Relaxed surfaces of AgCd2AlTe4 (I-42m)

Miller indices refer to the conventional cell with roughly a = 6.5 Å, c = 12.8 Å. A slab's termination, or an adsorbate's site, needn't be the most stable one. Unless it was free, the lattice is the bulk crystal's, which may come from another functional.

A (101) slab with CO added as an adsorbate (4 Ag, 4 Al, 1 C, 8 Cd, 1 O and 16 Te atoms), relaxed in r2SCAN with the first 17 atoms held:
34
Lattice="6.4678 0 0 0 14.1627 0 0 0 25.9079" pbc="T T F"
Te 5.114 5.142 6.57
Te 1.958 11.901 6.62
Ag 0.032 13.595 7.151
Cd 3.471 3.512 7.884
Te 1.621 7.55 7.957
Cd 0.39 10.021 7.983
Te 4.456 0.727 8.175
Al 6.365 5.712 8.73
Al 3.139 12.687 8.82
Te 1.339 3.607 9.583
Te 4.689 10.67 9.582
Cd 6.357 1.235 10.243
Cd 3.14 8.308 10.191
Te 4.922 6.251 10.894
Te 1.598 13.251 10.898
Ag 3.161 4.198 11.623
Ag 6.395 11.138 11.785
Te 4.854 2.087 12.505
Te 1.697 9.093 12.522
Cd 3.16 14.095 13.122
Cd 6.353 7.061 13.224
Te 1.421 4.691 13.808
Te 4.592 11.734 13.834
Al 6.383 2.669 14.583
Al 3.14 9.633 14.691
Te 1.364 0.561 15.251
Cd 3.594 5.288 15.402
Cd 0.366 12.024 15.388
Te 4.831 7.767 15.474
Ag 3.703 0.993 16.625
Te 5.066 3.33 16.727
Te 1.846 10.292 16.797
C 4.394 13.524 17.801
O 4.838 12.886 18.62

A (101) slab (4 Ag, 4 Al, 8 Cd and 16 Te atoms), relaxed in r2SCAN with the first 17 atoms held:
32
Lattice="6.4678 0 0 0 14.1627 0 0 0 25.9079" pbc="T T F"
Te 5.114 5.142 6.57
Te 1.958 11.901 6.62
Ag 0.032 13.595 7.151
Cd 3.471 3.512 7.884
Te 1.621 7.55 7.957
Cd 0.39 10.021 7.983
Te 4.456 0.727 8.175
Al 6.365 5.712 8.73
Al 3.139 12.687 8.82
Te 1.339 3.607 9.583
Te 4.689 10.67 9.582
Cd 6.357 1.235 10.243
Cd 3.14 8.308 10.191
Te 4.922 6.251 10.894
Te 1.598 13.251 10.898
Ag 3.161 4.198 11.623
Ag 6.395 11.138 11.785
Te 4.834 2.087 12.512
Te 1.684 9.082 12.514
Cd 6.373 7.024 13.22
Cd 3.12 14.107 13.165
Te 1.455 4.665 13.828
Te 4.569 11.73 13.821
Al 6.373 2.649 14.592
Al 3.127 9.623 14.676
Te 1.229 0.448 15.239
Cd 3.623 5.309 15.43
Te 4.85 7.786 15.451
Cd 0.233 11.83 15.517
Ag 3.269 1.744 16.272
Te 5.198 3.436 16.794
Te 1.873 10.193 16.833
